Relaxed point defects in GaTeInSe (P-6m2)

Each is one defect in a periodic cell, named by the atoms that it adds and removes. Nearby atoms may have rearranged, and its site needn't be the most stable one. Unless it was free, the lattice is the bulk crystal's, which may come from another functional.

Ga in place of one Se atom (Ga15In14Se13Te14, charge +1), relaxed in r2SCAN+rVV10:
56
Lattice="8.089 7.0053 0 -2.0223 10.5079 0 0 0 16.9399" pbc="T T T"
Ga -0.067 2.272 1.045
Ga 6.021 5.69 1.188
Ga 2.015 5.79 1.224
Ga -0.077 9.193 1.213
Ga 3.895 9.327 1.183
Ga 2.005 12.839 1.211
Ga 5.957 12.779 1.229
Te 5.991 8.106 2.34
Te -0.046 4.564 2.439
Te -0.056 11.605 2.386
Te 4.014 4.622 2.544
Te 1.965 8.103 2.536
Te 3.974 11.61 2.536
Te 6.012 15.092 2.544
Ga -0.115 2.106 4.35
Se 1.94 5.793 5.871
Se 6.234 6.063 5.89
Se 4.203 9.321 5.903
Se 0.023 9.554 5.868
Se 6.198 12.782 5.868
Se 1.984 12.976 5.873
In 4.129 4.851 7.063
In 2.028 8.211 7.063
In 4.054 11.727 7.05
In 6.18 15.193 7.072
In 0.038 4.379 7.196
In 6.364 8.419 7.238
In -0.17 11.955 7.165
In 4.074 11.745 9.846
In 4.101 4.778 9.859
In 2.051 8.221 9.862
In 6.122 15.205 9.867
In 0.047 4.693 9.993
In 6.172 8.26 10.041
In -0.007 11.769 9.983
Se 0.035 9.381 11.139
Se 4.048 9.417 11.129
Se 2.072 12.946 11.116
Se 2.086 5.917 11.166
Se 6.134 5.865 11.158
Se 6.069 12.894 11.159
Se 0.054 2.409 11.357
Te 3.983 4.609 14.433
Te -0.045 4.657 14.431
Te 1.969 8.108 14.447
Te 5.981 8.092 14.427
Te -0.011 11.588 14.439
Te 3.999 11.632 14.438
Te 6.023 15.11 14.45
Ga -0.062 2.282 15.577
Ga 1.969 5.782 15.727
Ga 6 5.759 15.699
Ga -0.062 9.267 15.723
Ga 3.966 9.299 15.693
Ga 1.966 12.797 15.715
Ga 6.004 12.784 15.731

Ga in place of one Se atom (Ga15In14Se13Te14, charge +3), relaxed in r2SCAN+rVV10:
56
Lattice="8.089 7.0053 0 -2.0223 10.5079 0 0 0 16.9399" pbc="T T T"
Ga 0.049 2.33 1.059
Ga 2.119 5.824 1.328
Ga 6.163 5.756 1.319
Ga 0.029 9.237 1.318
Ga 4.03 9.368 1.322
Ga 6.036 12.795 1.336
Ga 2.093 12.905 1.321
Te 6.206 8.2 2.507
Te -0.012 11.683 2.496
Te 0.053 4.545 2.554
Te 4.13 4.685 2.636
Te 2.077 8.143 2.624
Te 4.046 11.653 2.637
Te 6.133 15.111 2.634
Ga 0.084 2.202 4.453
Se 1.9 5.791 5.749
Se 4.07 9.305 5.731
Se -0.056 9.403 5.72
Se 6.056 12.793 5.735
Se 1.928 12.895 5.74
Se 6.06 5.908 5.753
In 3.996 4.718 7.01
In 1.973 8.191 6.974
In -0.122 11.748 6.98
In 3.975 11.666 6.973
In 6.045 15.183 6.988
In 5.995 8.16 7.127
In -0.07 4.859 7.208
In 4.002 4.702 9.8
In 1.979 8.186 9.77
In -0.089 11.719 9.839
In 3.988 11.69 9.764
In 6.028 15.174 9.78
In -0.053 4.664 10.024
In 6.065 8.215 9.964
Se -0.044 9.361 11.015
Se 1.962 12.858 11.023
Se 6.035 5.834 11.062
Se 2 5.888 11.091
Se 3.973 9.37 11.053
Se 5.961 12.87 11.092
Se -0.021 2.339 11.214
Te 0.053 4.706 14.475
Te 6.081 8.128 14.487
Te 0.101 11.627 14.484
Te 4.095 4.654 14.573
Te 2.074 8.152 14.59
Te 4.099 11.664 14.577
Te 6.12 15.148 14.586
Ga 0.049 2.327 15.593
Ga 2.046 5.804 15.823
Ga 6.109 5.835 15.82
Ga 0.034 9.343 15.82
Ga 4.105 9.321 15.814
Ga 2.043 12.826 15.818
Ga 6.126 12.807 15.831

Ga in place of one Se atom (Ga15In14Se13Te14, charge -3), loosely relaxed in r2SCAN+rVV10:
56
Lattice="8.089 7.0053 0 -2.0223 10.5079 0 0 0 16.9399" pbc="T T T"
Ga 2.019 5.824 1.224
Ga 6.08 5.84 1.201
Ga 0.029 9.347 1.214
Ga 4.074 9.318 1.24
Ga 2.039 12.831 1.204
Ga 6.106 12.836 1.213
Ga 0.012 2.327 1.264
Te 4.08 4.662 2.487
Te 2.046 8.159 2.511
Te 0.043 11.667 2.537
Te 4.08 11.676 2.49
Te 6.098 15.174 2.483
Te 0.027 4.663 2.562
Te 6.1 8.148 2.562
Ga -0.049 2.323 5.074
Se 5.993 5.806 5.889
Se 2.049 5.904 5.886
Se -0.024 9.262 5.885
Se 3.924 9.373 5.884
Se 2.007 12.814 5.873
Se 6.021 12.893 5.903
In 0.01 4.322 6.846
In 6.3 8.37 6.857
In -0.345 11.831 6.866
In 4.003 4.636 7.105
In 4.023 11.686 7.112
In 6.019 15.2 7.119
In 1.984 8.182 7.176
In -0.019 4.691 9.699
In 6.006 8.179 9.715
In -0.021 11.657 9.72
In 4.016 4.673 9.901
In 3.992 11.69 9.909
In 6.027 15.178 9.914
In 1.984 8.183 9.957
Se -0.043 2.341 11.053
Se 1.986 5.825 11.175
Se 6.022 5.857 11.167
Se -0.061 9.347 11.194
Se 4.009 9.363 11.189
Se 6.037 12.83 11.154
Se 1.96 12.85 11.173
Te 0.022 4.646 14.439
Te 4.071 4.665 14.414
Te 2.063 8.16 14.444
Te 6.103 8.175 14.447
Te 4.073 11.649 14.432
Te 0.02 11.672 14.439
Te 6.105 15.169 14.416
Ga 2.031 5.822 15.726
Ga 6.088 5.825 15.706
Ga 0.02 9.335 15.719
Ga 4.065 9.327 15.742
Ga 2.039 12.843 15.707
Ga 6.078 12.837 15.715
Ga 0.016 2.326 15.757

Ga in place of one Se atom (Ga15In14Se13Te14, charge +2, atomic moments summing to 0.6 μB), relaxed in r2SCAN+rVV10:
56
Lattice="8.089 7.0053 0 -2.0223 10.5079 0 0 0 16.9399" pbc="T T T"
Ga 0.053 2.319 1.056
Ga 6.16 5.748 1.277
Ga 2.142 5.826 1.277
Ga 0.045 9.21 1.26
Ga 4.043 9.371 1.273
Ga 6.049 12.813 1.285
Ga 2.127 12.89 1.258
Te 0.047 11.65 2.409
Te 0.068 4.583 2.485
Te 6.179 8.18 2.465
Te 4.137 4.664 2.6
Te 2.095 8.137 2.584
Te 4.073 11.656 2.604
Te 6.14 15.118 2.605
Ga 0.147 2.222 4.38
Se 1.832 5.759 5.833
Se 6.083 5.998 5.836
Se 4.072 9.291 5.823
Se -0.08 9.467 5.791
Se 6.048 12.773 5.806
Se 1.875 12.929 5.803
In 4.004 4.78 7.034
In 1.934 8.181 7.012
In 3.928 11.678 7.003
In 6.044 15.174 7.02
In -0.228 11.836 7.073
In -0.122 4.538 7.199
In 6.158 8.323 7.188
In 4.002 4.726 9.828
In 1.959 8.19 9.809
In 3.97 11.697 9.799
In 6.019 15.174 9.816
In -0.105 11.728 9.924
In -0.065 4.656 10.023
In 6.047 8.213 10.016
Se 6.033 5.826 11.122
Se 1.985 5.886 11.121
Se -0.062 9.352 11.077
Se 3.944 9.38 11.1
Se 1.962 12.888 11.07
Se 5.954 12.866 11.121
Se -0.045 2.353 11.292
Te 4.107 4.648 14.501
Te 0.066 4.698 14.463
Te 2.087 8.145 14.515
Te 6.086 8.117 14.468
Te 0.104 11.622 14.466
Te 4.109 11.651 14.503
Te 6.126 15.141 14.517
Ga 0.05 2.316 15.589
Ga 2.078 5.81 15.776
Ga 6.116 5.807 15.778
Ga 0.046 9.312 15.766
Ga 4.095 9.322 15.769
Ga 2.072 12.826 15.76
Ga 6.117 12.808 15.782

Ga in place of one Se atom (Ga15In14Se13Te14, charge -2, atomic moments summing to 0.5 μB), loosely relaxed in r2SCAN+rVV10:
56
Lattice="8.089 7.0053 0 -2.0223 10.5079 0 0 0 16.9399" pbc="T T T"
Ga 2.042 5.827 1.247
Ga 6.098 5.831 1.247
Ga 0.035 9.333 1.241
Ga 2.059 12.832 1.24
Ga 6.101 12.832 1.249
Ga 0.034 2.325 1.264
Ga 4.084 9.318 1.255
Te 4.085 4.659 2.518
Te 2.063 8.16 2.528
Te 0.055 11.66 2.537
Te 4.09 11.659 2.522
Te 6.114 15.168 2.522
Te 0.041 4.66 2.554
Te 6.122 8.159 2.566
Ga -0.086 2.345 5.487
Se 5.95 5.765 5.826
Se 2.084 5.938 5.824
Se -0.032 9.209 5.823
Se 3.861 9.395 5.807
Se 2.045 12.82 5.807
Se 5.977 12.947 5.836
In -0.004 4.563 6.82
In 6.084 8.256 6.83
In -0.182 11.72 6.818
In 3.975 4.614 7.09
In 4.035 11.684 7.08
In 5.99 15.233 7.099
In 1.976 8.187 7.161
In -0.035 4.713 9.667
In 5.976 8.168 9.675
In -0.021 11.655 9.669
In 4.001 4.661 9.883
In 1.979 8.182 9.937
In 3.996 11.684 9.873
In 6.013 15.193 9.888
Se -0.057 2.34 10.951
Se 1.962 5.816 11.137
Se 6.002 5.872 11.127
Se -0.065 9.371 11.144
Se 4.018 9.356 11.149
Se 1.948 12.825 11.126
Se 6.038 12.838 11.111
Te 0.04 4.644 14.461
Te 4.088 4.656 14.466
Te 2.067 8.161 14.485
Te 6.119 8.166 14.467
Te 0.036 11.672 14.456
Te 4.089 11.66 14.471
Te 6.108 15.159 14.469
Ga 0.024 9.342 15.748
Ga 2.048 12.83 15.747
Ga 0.032 2.323 15.765
Ga 2.043 5.817 15.753
Ga 6.099 5.831 15.752
Ga 4.086 9.328 15.761
Ga 6.102 12.825 15.754

Te in place of one In atom (Ga14In13Se14Te15, charge +1), loosely relaxed in r2SCAN+rVV10:
56
Lattice="8.089 7.0053 0 -2.0223 10.5079 0 0 0 16.9399" pbc="T T T"
Ga 2.12 12.773 1.147
Ga 0.097 2.278 1.166
Ga 2.124 5.765 1.183
Ga 6.172 5.775 1.178
Ga 0.102 9.267 1.182
Ga 4.146 9.27 1.157
Ga 6.161 12.772 1.153
Te 0.101 4.599 2.447
Te 4.161 4.584 2.441
Te 2.145 8.103 2.436
Te 6.184 8.118 2.441
Te 0.114 11.614 2.414
Te 4.148 11.606 2.419
Te 6.176 15.099 2.431
Se 1.921 5.957 5.716
Se 6.006 5.966 5.677
Se 4.013 9.424 5.748
Se -0.101 9.501 5.719
Se 5.825 12.967 5.713
Se 0.08 2.4 6.152
Se 1.716 12.865 6.179
In 1.843 8.355 6.913
In 6.063 15.354 6.932
In 3.982 4.92 6.994
In -0.168 4.952 6.979
In 5.93 8.189 7.096
In 3.994 11.686 7.102
Te 1.901 2.093 8.008
In 1.964 8.285 9.722
In 5.898 15.242 9.733
In -0.062 4.897 9.769
In 3.925 4.881 9.775
In 5.927 8.154 9.882
In 4.053 11.64 9.868
Se 2.026 12.989 10.977
Se -0.214 2.526 11.059
Se 1.937 5.966 11.095
Se 5.963 12.942 11.104
Se 5.987 5.868 11.16
Se -0.115 9.125 11.197
Se 3.925 9.357 11.156
In -0.1 11.649 11.582
Te 0.114 4.631 14.373
Te 4.159 4.628 14.375
Te 2.137 8.09 14.389
Te 6.157 8.107 14.377
Te 4.167 11.595 14.352
Te 6.141 15.105 14.392
Te 0.096 11.613 14.521
Ga -0.005 2.342 15.675
Ga 2.126 5.761 15.689
Ga 6.161 5.788 15.688
Ga 0.088 9.156 15.683
Ga 4.127 9.283 15.669
Ga 2.223 12.836 15.652
Ga 6.155 12.773 15.661

Te in place of one In atom (Ga14In13Se14Te15, charge -1), relaxed in r2SCAN+rVV10:
56
Lattice="8.089 7.0053 0 -2.0223 10.5079 0 0 0 16.9399" pbc="T T T"
Ga 0.014 2.34 1.247
Ga 2.037 5.836 1.238
Ga 6.076 5.828 1.222
Ga 4.056 9.329 1.225
Ga 2.036 12.837 1.239
Ga 6.076 12.841 1.237
Ga 0.015 9.347 1.273
Te 0.026 4.674 2.516
Te 4.072 4.661 2.512
Te 2.059 8.163 2.517
Te 6.086 8.163 2.498
Te 0.028 11.691 2.542
Te 4.073 11.662 2.511
Te 6.074 15.17 2.508
Se -0.056 9.13 5.537
Se -0.476 2.492 5.702
Se 2.069 5.793 5.814
Se 6.05 5.917 5.772
Se 3.919 9.328 5.841
Se 2.349 12.893 5.873
Se 6.049 12.895 5.852
In 0.009 4.698 7.046
In 1.828 8.205 6.977
In 6.104 15.295 6.974
Te 1.984 1.906 7.121
In 4.1 4.709 7.094
In 5.916 8.161 7.115
In 4.206 11.592 7.166
In -0.017 4.727 9.835
In 1.984 8.199 9.779
In 6.049 15.25 9.782
In 4.071 4.726 9.878
In 6.028 8.189 9.899
In 4.083 11.687 9.94
In 0.018 11.792 9.902
Se -0.049 2.4 11.137
Se 2.01 5.879 11.112
Se -0.014 9.406 11.075
Se 6.081 12.94 11.142
Se 6.086 5.872 11.174
Se 3.982 9.333 11.158
Se 2.062 12.908 11.174
Te 0.027 4.672 14.472
Te 4.067 4.673 14.467
Te 2.038 8.175 14.465
Te 6.1 8.175 14.462
Te 0.024 11.667 14.476
Te 4.077 11.673 14.473
Te 6.106 15.186 14.472
Ga 2.035 5.846 15.749
Ga 6.081 5.839 15.737
Ga 4.059 9.333 15.739
Ga 2.035 12.845 15.747
Ga 6.083 12.853 15.748
Ga 0.014 2.34 15.756
Ga 0.018 9.342 15.777

Te in place of one In atom (Ga14In13Se14Te15, charge -3), loosely relaxed in r2SCAN+rVV10:
56
Lattice="8.089 7.0053 0 -2.0223 10.5079 0 0 0 16.9399" pbc="T T T"
Ga 6.065 5.824 1.22
Ga 2.022 5.853 1.219
Ga 4.054 9.317 1.225
Ga -0.013 2.349 1.278
Ga -0.007 9.327 1.283
Ga 2.041 12.838 1.275
Ga 6.073 12.845 1.252
Te 0.027 4.699 2.527
Te 4.044 4.695 2.504
Te 6.065 8.138 2.515
Te 2.052 8.163 2.529
Te 4.085 11.636 2.519
Te 0.014 11.678 2.535
Te 6.049 15.166 2.539
Se -0.424 2.529 5.284
Se 2.445 13.072 5.271
Se -0.02 9.198 5.475
Se 2.046 5.761 5.924
Se 6.007 5.872 5.939
Se 3.942 9.314 5.924
Se 6.163 12.845 5.979
In 3.929 11.776 6.914
In 6.17 15.296 6.931
In 0.108 4.345 7.03
In 1.802 8.224 6.976
In 6.205 8.265 6.958
In 3.972 4.346 7.058
Te 0.059 12.177 7.823
In 3.931 11.8 9.73
In 6.135 15.323 9.738
In -0.042 4.638 9.801
In 4.09 4.661 9.824
In 1.928 8.247 9.762
In 6.159 8.297 9.76
In -0.006 11.851 10.427
Se 2.004 5.874 11.019
Se 6.106 5.956 11.041
Se 4.008 9.405 10.958
Se 6.021 12.945 10.991
Se 0.002 9.335 11.277
Se -0.182 2.483 11.4
Se 2.187 12.995 11.396
Te 2.034 8.185 14.441
Te 0.01 4.683 14.476
Te 4.05 4.677 14.473
Te 6.083 8.168 14.465
Te 0.011 11.675 14.537
Te 4.071 11.668 14.479
Te 6.083 15.175 14.458
Ga 6.069 5.832 15.741
Ga 2.02 5.867 15.742
Ga 4.049 9.325 15.745
Ga -0.019 2.356 15.783
Ga 0.001 9.313 15.783
Ga 2.046 12.855 15.78
Ga 6.07 12.854 15.763

Te in place of one In atom (Ga14In13Se14Te15, charge -2, atomic moments summing to 0.6 μB), loosely relaxed in r2SCAN+rVV10:
56
Lattice="8.089 7.0053 0 -2.0223 10.5079 0 0 0 16.9399" pbc="T T T"
Ga 2.056 5.846 1.23
Ga 6.083 5.817 1.219
Ga 4.064 9.325 1.238
Ga 6.077 12.842 1.245
Ga 0.012 2.34 1.258
Ga 0.018 9.331 1.268
Ga 2.056 12.83 1.251
Te 0.043 4.691 2.504
Te 4.078 4.664 2.515
Te 6.087 8.14 2.5
Te 2.067 8.163 2.528
Te 0.035 11.677 2.523
Te 4.086 11.653 2.531
Te 6.077 15.167 2.52
Se -0.434 2.565 5.34
Se -0.025 9.179 5.499
Se 2.102 12.895 5.659
Se 6.051 5.903 5.842
Se 2.036 5.807 5.881
Se 3.935 9.345 5.882
Se 6.034 12.906 5.902
In 0.01 4.509 6.987
In 4.063 4.588 7.04
In 1.824 8.242 6.983
In 6.14 8.285 6.967
In 3.976 11.729 7.021
In 6.167 15.316 6.968
Te 1.842 1.704 7.687
In -0.04 4.657 9.78
In 4.069 4.663 9.823
In 1.959 8.223 9.772
In 6.127 8.263 9.774
In 3.999 11.745 9.819
In 6.114 15.285 9.77
In 0.041 11.791 10.328
Se 1.999 5.857 11.024
Se 6.086 5.926 11.047
Se 4.017 9.362 11.024
Se 6.046 12.928 11.045
Se 0.007 9.31 11.25
Se -0.13 2.453 11.307
Se 2.173 12.974 11.34
Te 0.036 4.682 14.482
Te 4.077 4.671 14.463
Te 2.06 8.176 14.458
Te 6.1 8.169 14.467
Te 0.031 11.668 14.51
Te 4.09 11.662 14.469
Te 6.105 15.175 14.462
Ga 6.089 5.832 15.74
Ga 2.055 5.853 15.749
Ga 0.007 2.347 15.766
Ga 0.023 9.32 15.772
Ga 4.07 9.332 15.753
Ga 2.061 12.847 15.758
Ga 6.083 12.85 15.757

Te in place of one Ga atom (Ga13In14Se14Te15, charge +1), relaxed in r2SCAN+rVV10:
56
Lattice="8.089 7.0053 0 -2.0223 10.5079 0 0 0 16.9399" pbc="T T T"
Ga 2.191 5.825 1.128
Ga 6.07 12.952 1.144
Ga 5.989 5.764 1.205
Ga 0.033 9.219 1.17
Ga 3.916 9.427 1.166
Ga 2.2 12.838 1.156
Te 0.038 2.288 1.63
Te 4.053 4.569 2.536
Te 0.08 5.124 2.544
Te 2.016 8.077 2.511
Te 5.677 8.053 2.549
Te 4.195 11.698 2.51
Te 6.043 15.259 2.495
Te 0.503 11.42 2.566
Se -0.035 2.336 5.766
Se 1.996 5.836 5.823
Se 6.031 5.837 5.809
Se -0.039 9.334 5.812
Se 4.001 9.348 5.812
Se 6.029 12.845 5.811
Se 1.992 12.85 5.82
In -0.032 4.661 7.062
In 4.023 4.672 7.087
In 1.99 8.174 7.079
In 6.041 8.179 7.056
In -0.037 11.678 7.058
In 4.016 11.678 7.082
In 6.035 15.177 7.077
In -0.035 4.66 9.858
In 4.013 4.674 9.876
In 1.991 8.177 9.87
In 6.043 8.18 9.852
In -0.043 11.685 9.854
In 4.014 11.677 9.874
In 6.035 15.183 9.869
Se -0.04 2.336 11.135
Se 1.974 5.838 11.124
Se 6.031 5.851 11.125
Se 4.016 9.338 11.126
Se -0.036 9.354 11.122
Se 1.977 12.84 11.125
Se 6.036 12.846 11.127
Te 4.096 4.66 14.358
Te 2.047 8.169 14.356
Te 4.089 11.675 14.367
Te 6.081 15.208 14.385
Te 0.035 4.652 14.511
Te 6.085 8.191 14.551
Te 0.015 11.681 14.551
Ga 6.059 5.801 15.716
Ga 2.104 5.856 15.651
Ga 0.025 9.277 15.691
Ga 3.982 9.383 15.684
Ga 2.103 12.869 15.677
Ga 6.055 12.893 15.665
Ga 0.003 2.349 15.783

Te in place of one Ga atom (Ga13In14Se14Te15, charge -1), relaxed in r2SCAN+rVV10:
56
Lattice="8.089 7.0053 0 -2.0223 10.5079 0 0 0 16.9399" pbc="T T T"
Te 0.259 1.561 0.566
Ga 4.119 9.356 1.135
Ga 6.065 5.826 1.213
Ga 1.978 5.686 1.288
Ga 6.285 12.788 1.294
Ga 0.126 9.431 1.397
Ga 1.997 12.718 1.393
Te 6.233 8.236 2.343
Te 2.236 8.054 2.431
Te 4.207 11.65 2.434
Te 6.1 15.196 2.447
Te 4.1 4.617 2.497
Te 0.074 4.745 2.728
Te 0.461 11.427 3.048
Se -0.033 2.343 5.818
Se 2.012 5.856 5.804
Se 6.044 5.872 5.796
Se -0.036 9.321 5.846
Se 4.022 9.356 5.792
Se 2.004 12.89 5.846
Se 6.029 12.856 5.786
In -0.022 4.696 7.041
In 4.036 4.72 7.083
In 2.021 8.177 7.068
In 6.037 8.194 7.076
In -0.021 11.681 7.062
In 4.03 11.693 7.061
In 6.021 15.171 7.07
In -0.042 4.697 9.84
In 3.999 11.691 9.849
In 4.003 4.679 9.863
In 1.98 8.177 9.857
In 6.009 8.171 9.866
In -0.034 11.672 9.851
In 6.022 15.161 9.852
Se -0.046 2.35 11.091
Se 1.977 5.846 11.125
Se 6.03 5.824 11.118
Se -0.055 9.337 11.115
Se 3.983 9.363 11.118
Se 1.974 12.85 11.12
Se 6.015 12.841 11.13
Te 5.802 8.001 14.142
Te -0.05 4.722 14.309
Te 0.071 11.594 14.32
Te 4.003 4.559 14.526
Te 1.961 8.109 14.538
Te 4.016 11.718 14.529
Te 6.098 15.197 14.577
Ga -0.222 2.235 15.101
Ga 6.007 5.845 15.722
Ga 4.03 9.318 15.656
Ga 1.964 5.731 15.79
Ga 6.09 12.816 15.806
Ga -0.001 9.402 15.88
Ga 1.91 12.773 15.871

Te in place of one Ga atom (Ga13In14Se14Te15, charge -3), relaxed in r2SCAN+rVV10:
56
Lattice="8.089 7.0053 0 -2.0223 10.5079 0 0 0 16.9399" pbc="T T T"
Te 0.572 2.429 0.476
Ga 1.816 5.664 1.349
Ga 6.012 6.004 1.34
Ga 1.747 12.699 1.302
Ga 6.26 12.738 1.336
Ga 4.187 9.264 1.371
Ga -0.002 9.536 1.366
Te 4.012 4.588 2.4
Te 2.035 8.118 2.396
Te 4.092 11.705 2.394
Te 6.043 15.2 2.399
Te 5.992 8.108 2.813
Te -0.027 4.879 2.997
Te 0.303 11.469 3.074
Se 6.039 12.863 5.74
Se -0.016 2.361 5.82
Se 2.045 5.885 5.797
Se 6.064 5.87 5.752
Se -0.032 9.335 5.838
Se 4.011 9.42 5.756
Se 1.985 12.911 5.806
In -0.011 4.733 7.006
In 2.047 8.219 7.041
In 6.012 8.21 7.001
In 6.011 15.167 7.044
In 4.073 4.735 7.061
In -0.003 11.693 7.05
In 4.016 11.753 7.05
In -0.026 4.712 9.807
In 4.061 4.676 9.837
In 2.035 8.177 9.823
In 6.007 8.157 9.807
In 0.004 11.668 9.839
In 4.006 11.655 9.84
In 6.019 15.15 9.821
Se -0.041 2.345 11.03
Se 2.017 5.841 11.08
Se 6.059 5.845 11.125
Se -0.028 9.306 11.062
Se 4.02 9.334 11.14
Se 6.023 12.833 11.108
Se 2.003 12.864 11.117
Te -0.017 4.84 14.122
Te 0.177 11.524 14.074
Te 5.93 8.078 14.256
Te 4.091 11.663 14.629
Te 3.994 4.618 14.657
Te 2.021 8.15 14.687
Te 6.062 15.187 14.661
Ga 0.051 2.332 15.019
Ga 1.844 5.7 15.848
Ga 6.021 5.925 15.844
Ga -0.022 9.52 15.844
Ga 1.843 12.713 15.806
Ga 6.203 12.758 15.826
Ga 4.131 9.293 15.862

Te in place of one Ga atom (Ga13In14Se14Te15, charge -2, atomic moments summing to 0.6 μB), relaxed in r2SCAN+rVV10:
56
Lattice="8.089 7.0053 0 -2.0223 10.5079 0 0 0 16.9399" pbc="T T T"
Te 0.598 2.339 0.557
Ga 6.204 12.782 1.25
Ga 1.936 5.739 1.285
Ga 6.044 5.968 1.345
Ga 1.868 12.697 1.318
Ga 4.186 9.248 1.352
Ga 0.027 9.484 1.361
Te 4.044 4.581 2.422
Te 2.045 8.108 2.439
Te 4.138 11.677 2.416
Te 6.083 15.173 2.435
Te 0.006 4.679 2.676
Te 5.961 8.075 2.817
Te 0.369 11.445 3.041
Se -0.029 2.349 5.826
Se 2.004 5.845 5.797
Se 6.044 5.833 5.788
Se -0.052 9.316 5.839
Se 3.998 9.366 5.766
Se 6.029 12.84 5.784
Se 1.999 12.882 5.825
In 2.01 8.178 7.046
In 6.013 8.18 7.022
In -0.025 4.698 7.055
In 4.036 4.7 7.074
In -0.016 11.675 7.053
In 4.014 11.681 7.055
In 6.011 15.152 7.075
In -0.032 4.721 9.85
In 2.008 8.195 9.832
In 6.006 8.182 9.823
In -0.017 11.687 9.844
In 4.006 11.696 9.843
In 4.032 4.701 9.854
In 6.019 15.179 9.851
Se -0.048 2.355 11.064
Se 2.004 5.868 11.109
Se 6.04 5.863 11.127
Se -0.035 9.339 11.089
Se 4.004 9.367 11.12
Se 1.989 12.875 11.114
Se 6.012 12.857 11.128
Te -0.013 4.875 14.158
Te 0.116 11.593 14.166
Te 5.918 8.107 14.272
Te 4.036 4.638 14.61
Te 2.024 8.196 14.629
Te 4.062 11.677 14.582
Te 6.06 15.238 14.597
Ga -0.025 2.407 15.081
Ga 1.917 5.767 15.788
Ga 6.038 5.939 15.842
Ga 4.111 9.323 15.845
Ga -0.022 9.497 15.836
Ga 1.878 12.76 15.815
Ga 6.139 12.833 15.757

Se in place of one In atom (Ga14In13Se15Te14, charge +1), relaxed in r2SCAN+rVV10:
56
Lattice="8.089 7.0053 0 -2.0223 10.5079 0 0 0 16.9399" pbc="T T T"
Ga 0.058 2.303 1.204
Ga 2.057 5.807 1.249
Ga 6.115 5.799 1.242
Ga 0.042 9.323 1.238
Ga 4.085 9.306 1.236
Ga 2.042 12.798 1.202
Ga 6.097 12.804 1.234
Te 0.041 4.618 2.502
Te 4.098 4.614 2.493
Te 2.075 8.143 2.503
Te 6.143 8.154 2.493
Te 4.07 11.646 2.491
Te 0.051 11.65 2.51
Te 6.126 15.136 2.495
Se 1.974 5.866 5.698
Se 6.053 5.894 5.665
Se 4.058 9.349 5.747
Se 5.842 12.877 5.71
Se -0.05 9.451 5.817
Se 0.125 2.329 6.008
Se 1.776 12.798 6.082
In -0.13 4.873 6.947
In 1.911 8.245 6.922
In 6.086 15.255 6.932
In 4.04 4.852 6.993
In 5.996 8.117 7.076
In 4.028 11.59 7.131
Se 1.953 2.258 7.641
In -0.045 4.778 9.747
In 2.05 8.134 9.715
In 5.93 15.132 9.719
In 4.019 4.764 9.786
In 5.98 8.118 9.865
In 4.069 11.606 9.907
In -0.046 11.631 10.28
Se -0.119 2.425 11.048
Se -0.059 9.202 11.025
Se 1.975 5.839 11.072
Se 6.043 5.815 11.142
Se 2.047 12.917 11.068
Se 6.034 12.865 11.115
Se 3.973 9.286 11.151
Te 0.053 11.633 14.444
Te 0.053 4.639 14.457
Te 4.097 4.643 14.468
Te 2.068 8.136 14.481
Te 6.12 8.139 14.46
Te 4.097 11.637 14.464
Te 6.119 15.14 14.475
Ga 0.043 2.307 15.717
Ga 2.057 5.8 15.747
Ga 6.109 5.81 15.74
Ga 0.035 9.31 15.748
Ga 4.088 9.307 15.739
Ga 2.06 12.811 15.718
Ga 6.106 12.803 15.739

Se in place of one In atom (Ga14In13Se15Te14, charge -1), loosely relaxed in r2SCAN+rVV10:
56
Lattice="8.089 7.0053 0 -2.0223 10.5079 0 0 0 16.9399" pbc="T T T"
Ga 0.003 2.316 1.247
Ga 2.009 5.826 1.217
Ga 6.06 5.827 1.2
Ga 0.006 9.334 1.237
Ga 4.05 9.318 1.212
Ga 2.009 12.825 1.204
Ga 6.063 12.831 1.213
Te 4.053 4.649 2.479
Te 0.003 4.664 2.499
Te 6.072 8.144 2.5
Te 2.046 8.153 2.493
Te 0.021 11.661 2.522
Te 4.051 11.66 2.482
Te 6.062 15.166 2.473
Se -0.126 8.987 5.477
Se -0.139 2.359 5.638
Se 2.009 5.786 5.789
Se 5.958 5.805 5.812
Se 3.903 9.344 5.833
Se 5.978 12.831 5.788
Se 1.9 12.852 6.164
In -0.048 4.562 6.921
In 6.08 8.23 6.924
In 1.808 8.2 6.969
In 6.062 15.196 6.971
In 4.079 11.636 7.114
In 3.966 4.814 7.208
Se 0.578 11.39 7.564
In 0 4.748 9.723
In 6.061 8.205 9.729
In 2.003 8.183 9.761
In 6.043 15.226 9.777
In 4.074 11.714 9.888
In 4.043 4.774 9.977
In 0.152 11.852 10.057
Se -0.016 2.409 11.029
Se -0.01 9.406 11.049
Se 1.953 5.892 11.144
Se 6.105 5.933 11.133
Se 4.03 9.338 11.071
Se 6.104 12.903 11.104
Se 2.164 12.971 11.279
Te 4.059 4.663 14.434
Te 0.013 11.67 14.449
Te 4.062 11.665 14.441
Te 0.022 4.652 14.467
Te 2.038 8.167 14.456
Te 6.094 8.168 14.451
Te 6.09 15.17 14.463
Ga 2.032 5.832 15.73
Ga 6.062 5.829 15.719
Ga 0.011 9.343 15.745
Ga 4.056 9.333 15.727
Ga 2.03 12.84 15.718
Ga 6.068 12.829 15.729
Ga 0.007 2.323 15.755
